Relaxed structures: Sc5SiS5

In Sc5SiS5, one Sc atom in 20 (site 1 of 3) was replaced by Y, Lu or Hf. All runs used one cell of 44 atoms, in which the atoms and the lattice relaxed.

Sc5SiS5 (C2/m), relaxed in HISS:
{"group": "C2/m", "cell": {"a": 11.744, "b": 5.23, "c": 7.405, "beta": 108.45}, "sites": [["S", "2d", 0, 0.5, 0.5], ["S", "4i", 0.1719, 0, 0.3333], ["S", "4i", 0.1727, 0, 0.8414], ["Sc", "2a", 0, 0, 0], ["Sc", "4i", 0.1605, 0.5, 0.825], ["Sc", "4i", 0.1643, 0.5, 0.336], ["Si", "2b", 0, 0.5, 0]]}

Sc5SiS5 (C2/m), relaxed in HSE06:
{"group": "C2/m", "cell": {"a": 11.737, "b": 5.235, "c": 7.407, "beta": 108.43}, "sites": [["S", "2d", 0, 0.5, 0.5], ["S", "4i", 0.1708, 0, 0.3334], ["S", "4i", 0.1721, 0, 0.8405], ["Sc", "2a", 0, 0, 0], ["Sc", "4i", 0.1611, 0.5, 0.825], ["Sc", "4i", 0.1648, 0.5, 0.3365], ["Si", "2b", 0, 0.5, 0]]}

Y substituting for Sc (site 1 of 3) in Sc5SiS5 (C2/m), 1 in 20, relaxed in r2SCAN:
{"group": "C2/m", "cell": {"a": 14.865, "b": 10.548, "c": 11.826, "beta": 108.32}, "sites": [["S", "4e", 0.25, 0.25, 0], ["S", "4i", 0.0796, 0.5, 0.8273], ["S", "4i", 0.0809, 0, 0.8224], ["S", "4i", 0.1667, 0.5, 0.1716], ["S", "4i", 0.1703, 0, 0.1759], ["S", "4i", 0.2493, 0.5, 0.4997], ["S", "8j", 0.0794, 0.2502, 0.3279], ["S", "8j", 0.1663, 0.25, 0.6702], ["Sc", "2b", 0, 0.5, 0], ["Sc", "4h", 0, 0.2501, 0.5], ["Sc", "4i", 0.0873, 0.5, 0.3392], ["Sc", "4i", 0.0884, 0, 0.3409], ["Sc", "4i", 0.1672, 0.5, 0.6635], ["Sc", "4i", 0.1688, 0, 0.6634], ["Sc", "8j", 0.0879, 0.2516, 0.8386], ["Sc", "8j", 0.1686, 0.2516, 0.1656], ["Si", "2c", 0, 0, 0.5], ["Si", "2d", 0, 0.5, 0.5], ["Si", "4g", 0, 0.256, 0], ["Y", "2a", 0, 0, 0]]}

Y substituting for Sc (site 1 of 3) in Sc5SiS5 (C2/m), 1 in 20, relaxed in PBEsol:
{"group": "C2/m", "cell": {"a": 14.67, "b": 10.422, "c": 11.646, "beta": 108.25}, "sites": [["S", "4e", 0.25, 0.25, 0], ["S", "4i", 0.0808, 0.5, 0.8292], ["S", "4i", 0.0822, 0, 0.8236], ["S", "4i", 0.167, 0.5, 0.1686], ["S", "4i", 0.171, 0, 0.1731], ["S", "4i", 0.2491, 0.5, 0.4999], ["S", "8j", 0.0806, 0.2502, 0.3296], ["S", "8j", 0.1668, 0.25, 0.6673], ["Sc", "2b", 0, 0.5, 0], ["Sc", "4h", 0, 0.25, 0.5], ["Sc", "4i", 0.0873, 0.5, 0.3371], ["Sc", "4i", 0.0886, 0, 0.339], ["Sc", "4i", 0.1677, 0.5, 0.665], ["Sc", "4i", 0.1699, 0, 0.6645], ["Sc", "8j", 0.088, 0.2513, 0.8367], ["Sc", "8j", 0.1694, 0.2513, 0.1671], ["Si", "2c", 0, 0, 0.5], ["Si", "2d", 0, 0.5, 0.5], ["Si", "4g", 0, 0.2559, 0], ["Y", "2a", 0, 0, 0]]}

Y substituting for Sc (site 1 of 3) in Sc5SiS5 (C2/m), 1 in 20, relaxed in HISS:
{"group": "C2/m", "cell": {"a": 14.824, "b": 10.517, "c": 11.801, "beta": 108.36}, "sites": [["S", "4e", 0.25, 0.25, 0], ["S", "4i", 0.0792, 0.5, 0.8264], ["S", "4i", 0.0805, 0, 0.8217], ["S", "4i", 0.1668, 0.5, 0.1731], ["S", "4i", 0.1703, 0, 0.1772], ["S", "4i", 0.2494, 0.5, 0.4996], ["S", "8j", 0.0789, 0.2502, 0.3271], ["S", "8j", 0.1664, 0.2501, 0.6717], ["Sc", "2b", 0, 0.5, 0], ["Sc", "4h", 0, 0.25, 0.5], ["Sc", "4i", 0.0871, 0.5, 0.3395], ["Sc", "4i", 0.088, 0, 0.3411], ["Sc", "4i", 0.1671, 0.5, 0.6629], ["Sc", "4i", 0.1685, 0, 0.6629], ["Sc", "8j", 0.0876, 0.2515, 0.8392], ["Sc", "8j", 0.1681, 0.2515, 0.1647], ["Si", "2c", 0, 0, 0.5], ["Si", "2d", 0, 0.5, 0.5], ["Si", "4g", 0, 0.256, 0], ["Y", "2a", 0, 0, 0]]}

Y substituting for Sc (site 1 of 3) in Sc5SiS5 (C2/m), 1 in 20, relaxed in HSE06:
{"group": "C2/m", "cell": {"a": 14.829, "b": 10.525, "c": 11.794, "beta": 108.34}, "sites": [["S", "4e", 0.25, 0.25, 0], ["S", "4i", 0.0796, 0.5, 0.8271], ["S", "4i", 0.0809, 0, 0.8222], ["S", "4i", 0.1669, 0.5, 0.1719], ["S", "4i", 0.1704, 0, 0.1761], ["S", "4i", 0.2494, 0.5, 0.4997], ["S", "8j", 0.0793, 0.2502, 0.3278], ["S", "8j", 0.1665, 0.25, 0.6706], ["Sc", "2b", 0, 0.5, 0], ["Sc", "4h", 0, 0.25, 0.5], ["Sc", "4i", 0.0871, 0.5, 0.339], ["Sc", "4i", 0.0881, 0, 0.3406], ["Sc", "4i", 0.1672, 0.5, 0.6634], ["Sc", "4i", 0.1688, 0, 0.6633], ["Sc", "8j", 0.0877, 0.2515, 0.8386], ["Sc", "8j", 0.1684, 0.2515, 0.1652], ["Si", "2c", 0, 0, 0.5], ["Si", "2d", 0, 0.5, 0.5], ["Si", "4g", 0, 0.256, 0], ["Y", "2a", 0, 0, 0]]}

Lu substituting for Sc (site 1 of 3) in Sc5SiS5 (C2/m), 1 in 20, relaxed in r2SCAN:
{"group": "C2/m", "cell": {"a": 14.856, "b": 10.526, "c": 11.797, "beta": 108.36}, "sites": [["Lu", "2a", 0, 0, 0], ["S", "4e", 0.25, 0.25, 0], ["S", "4i", 0.0797, 0.5, 0.8277], ["S", "4i", 0.0803, 0, 0.8253], ["S", "4i", 0.1667, 0.5, 0.1711], ["S", "4i", 0.1684, 0, 0.1731], ["S", "4i", 0.2497, 0.5, 0.4999], ["S", "8j", 0.0796, 0.2501, 0.328], ["S", "8j", 0.1665, 0.25, 0.6704], ["Sc", "2b", 0, 0.5, 0], ["Sc", "4h", 0, 0.25, 0.5], ["Sc", "4i", 0.0875, 0.5, 0.3392], ["Sc", "4i", 0.0881, 0, 0.3402], ["Sc", "4i", 0.1677, 0.5, 0.6642], ["Sc", "4i", 0.1686, 0, 0.6641], ["Sc", "8j", 0.0878, 0.2511, 0.8388], ["Sc", "8j", 0.1685, 0.2511, 0.1654], ["Si", "2c", 0, 0, 0.5], ["Si", "2d", 0, 0.5, 0.5], ["Si", "4g", 0, 0.2536, 0]]}

Lu substituting for Sc (site 1 of 3) in Sc5SiS5 (C2/m), 1 in 20, relaxed in PBEsol:
{"group": "C2/m", "cell": {"a": 14.659, "b": 10.402, "c": 11.617, "beta": 108.29}, "sites": [["Lu", "2a", 0, 0, 0], ["S", "4e", 0.25, 0.25, 0], ["S", "4i", 0.081, 0.5, 0.8295], ["S", "4i", 0.0816, 0, 0.8266], ["S", "4i", 0.1671, 0.5, 0.1681], ["S", "4i", 0.1691, 0, 0.1704], ["S", "4i", 0.2495, 0.5, 0.4999], ["S", "8j", 0.0808, 0.2501, 0.3297], ["S", "8j", 0.1669, 0.25, 0.6674], ["Sc", "2b", 0, 0.5, 0], ["Sc", "4h", 0, 0.25, 0.5], ["Sc", "4i", 0.0875, 0.5, 0.3371], ["Sc", "4i", 0.0883, 0, 0.3383], ["Sc", "4i", 0.1683, 0.5, 0.6657], ["Sc", "4i", 0.1695, 0, 0.6654], ["Sc", "8j", 0.0879, 0.2509, 0.8369], ["Sc", "8j", 0.1693, 0.2509, 0.1668], ["Si", "2c", 0, 0, 0.5], ["Si", "2d", 0, 0.5, 0.5], ["Si", "4g", 0, 0.2536, 0]]}

Lu substituting for Sc (site 1 of 3) in Sc5SiS5 (C2/m), 1 in 20, relaxed in HISS:
{"group": "C2/m", "cell": {"a": 14.817, "b": 10.497, "c": 11.778, "beta": 108.4}, "sites": [["Lu", "2a", 0, 0, 0], ["S", "4e", 0.25, 0.25, 0], ["S", "4i", 0.0793, 0.5, 0.8268], ["S", "4i", 0.08, 0, 0.8239], ["S", "4i", 0.1668, 0.5, 0.1726], ["S", "4i", 0.1688, 0, 0.175], ["S", "4i", 0.2496, 0.5, 0.4998], ["S", "8j", 0.0791, 0.2501, 0.3272], ["S", "8j", 0.1665, 0.25, 0.6718], ["Sc", "2b", 0, 0.5, 0], ["Sc", "4h", 0, 0.25, 0.5], ["Sc", "4i", 0.0872, 0.5, 0.3396], ["Sc", "4i", 0.0879, 0, 0.3406], ["Sc", "4i", 0.1674, 0.5, 0.6634], ["Sc", "4i", 0.1683, 0, 0.6634], ["Sc", "8j", 0.0876, 0.2511, 0.8393], ["Sc", "8j", 0.1681, 0.2511, 0.1646], ["Si", "2c", 0, 0, 0.5], ["Si", "2d", 0, 0.5, 0.5], ["Si", "4g", 0, 0.2541, 0]]}

Lu substituting for Sc (site 1 of 3) in Sc5SiS5 (C2/m), 1 in 20, relaxed in HSE06:
{"group": "C2/m", "cell": {"a": 14.822, "b": 10.508, "c": 11.772, "beta": 108.37}, "sites": [["Lu", "2a", 0, 0, 0], ["S", "4e", 0.25, 0.25, 0], ["S", "4i", 0.0797, 0.5, 0.8275], ["S", "4i", 0.0805, 0, 0.8244], ["S", "4i", 0.1668, 0.5, 0.1714], ["S", "4i", 0.169, 0, 0.174], ["S", "4i", 0.2496, 0.5, 0.4998], ["S", "8j", 0.0795, 0.2501, 0.3278], ["S", "8j", 0.1666, 0.25, 0.6707], ["Sc", "2b", 0, 0.5, 0], ["Sc", "4h", 0, 0.25, 0.5], ["Sc", "4i", 0.0872, 0.5, 0.339], ["Sc", "4i", 0.088, 0, 0.3401], ["Sc", "4i", 0.1675, 0.5, 0.6638], ["Sc", "4i", 0.1685, 0, 0.6638], ["Sc", "8j", 0.0876, 0.2512, 0.8387], ["Sc", "8j", 0.1684, 0.2511, 0.1651], ["Si", "2c", 0, 0, 0.5], ["Si", "2d", 0, 0.5, 0.5], ["Si", "4g", 0, 0.2541, 0]]}

Hf substituting for Sc (site 1 of 3) in Sc5SiS5 (C2/m), 1 in 20, relaxed in r2SCAN:
{"group": "C2/m", "cell": {"a": 14.847, "b": 10.476, "c": 11.741, "beta": 108.43}, "sites": [["Hf", "2a", 0, 0, 0], ["S", "4e", 0.25, 0.25, 0], ["S", "4i", 0.0799, 0.5, 0.8282], ["S", "4i", 0.08, 0, 0.831], ["S", "4i", 0.1654, 0, 0.1676], ["S", "4i", 0.1668, 0.5, 0.1702], ["S", "4i", 0.2499, 0, 0.4997], ["S", "8j", 0.0799, 0.2497, 0.328], ["S", "8j", 0.1667, 0.2499, 0.6703], ["Sc", "2b", 0, 0.5, 0], ["Sc", "4h", 0, 0.2499, 0.5], ["Sc", "4i", 0.0879, 0, 0.3394], ["Sc", "4i", 0.0879, 0.5, 0.3391], ["Sc", "4i", 0.1684, 0.5, 0.6655], ["Sc", "4i", 0.1686, 0, 0.665], ["Sc", "8j", 0.0876, 0.2501, 0.8391], ["Sc", "8j", 0.1682, 0.2501, 0.1646], ["Si", "2c", 0, 0, 0.5], ["Si", "2d", 0, 0.5, 0.5], ["Si", "4g", 0, 0.2494, 0]]}

Hf substituting for Sc (site 1 of 3) in Sc5SiS5 (C2/m), 1 in 20, relaxed in PBEsol:
{"group": "C2/m", "cell": {"a": 14.648, "b": 10.359, "c": 11.561, "beta": 108.36}, "sites": [["Hf", "2a", 0, 0, 0], ["S", "4e", 0.25, 0.25, 0], ["S", "4i", 0.0812, 0.5, 0.8299], ["S", "4i", 0.0816, 0, 0.8321], ["S", "4i", 0.1664, 0, 0.1652], ["S", "4i", 0.1672, 0.5, 0.1672], ["S", "4i", 0.2499, 0, 0.4998], ["S", "8j", 0.0812, 0.2497, 0.3297], ["S", "8j", 0.1671, 0.2499, 0.6673], ["Sc", "2b", 0, 0.5, 0], ["Sc", "4h", 0, 0.25, 0.5], ["Sc", "4i", 0.088, 0, 0.3373], ["Sc", "4i", 0.088, 0.5, 0.337], ["Sc", "4i", 0.1692, 0, 0.6665], ["Sc", "4i", 0.1693, 0.5, 0.6668], ["Sc", "8j", 0.0877, 0.2502, 0.8371], ["Sc", "8j", 0.169, 0.2501, 0.1663], ["Si", "2c", 0, 0, 0.5], ["Si", "2d", 0, 0.5, 0.5], ["Si", "4g", 0, 0.25, 0]]}

Hf substituting for Sc (site 1 of 3) in Sc5SiS5 (C2/m), 1 in 20, relaxed in HISS:
{"group": "C2/m", "cell": {"a": 14.804, "b": 10.44, "c": 11.715, "beta": 108.46}, "sites": [["Hf", "2a", 0, 0, 0], ["S", "4e", 0.25, 0.25, 0], ["S", "4i", 0.0794, 0.5, 0.8272], ["S", "4i", 0.0798, 0, 0.8301], ["S", "4i", 0.1658, 0, 0.1691], ["S", "4i", 0.167, 0.5, 0.1717], ["S", "4i", 0.2499, 0, 0.4996], ["S", "8j", 0.0795, 0.2496, 0.3273], ["S", "8j", 0.1667, 0.2499, 0.6715], ["Sc", "2b", 0, 0.5, 0], ["Sc", "4h", 0, 0.2499, 0.5], ["Sc", "4i", 0.0876, 0, 0.3395], ["Sc", "4i", 0.0878, 0.5, 0.3394], ["Sc", "4i", 0.1682, 0.5, 0.665], ["Sc", "4i", 0.1683, 0, 0.6643], ["Sc", "8j", 0.0873, 0.2499, 0.8397], ["Sc", "8j", 0.1678, 0.2498, 0.1636], ["Si", "2c", 0, 0, 0.5], ["Si", "2d", 0, 0.5, 0.5], ["Si", "4g", 0, 0.2499, 0]]}

Hf substituting for Sc (site 1 of 3) in Sc5SiS5 (C2/m), 1 in 20, relaxed in HSE06:
{"group": "C2/m", "cell": {"a": 14.81, "b": 10.452, "c": 11.709, "beta": 108.44}, "sites": [["Hf", "2a", 0, 0, 0], ["S", "4e", 0.25, 0.25, 0], ["S", "4i", 0.0799, 0.5, 0.8279], ["S", "4i", 0.0803, 0, 0.8306], ["S", "4i", 0.166, 0, 0.168], ["S", "4i", 0.167, 0.5, 0.1705], ["S", "4i", 0.2499, 0, 0.4997], ["S", "8j", 0.0799, 0.2496, 0.3279], ["S", "8j", 0.1668, 0.2499, 0.6704], ["Sc", "2b", 0, 0.5, 0], ["Sc", "4h", 0, 0.2499, 0.5], ["Sc", "4i", 0.0876, 0, 0.339], ["Sc", "4i", 0.0878, 0.5, 0.3389], ["Sc", "4i", 0.1684, 0.5, 0.6653], ["Sc", "4i", 0.1685, 0, 0.6648], ["Sc", "8j", 0.0874, 0.25, 0.8391], ["Sc", "8j", 0.1681, 0.2499, 0.1642], ["Si", "2c", 0, 0, 0.5], ["Si", "2d", 0, 0.5, 0.5], ["Si", "4g", 0, 0.2499, 0]]}
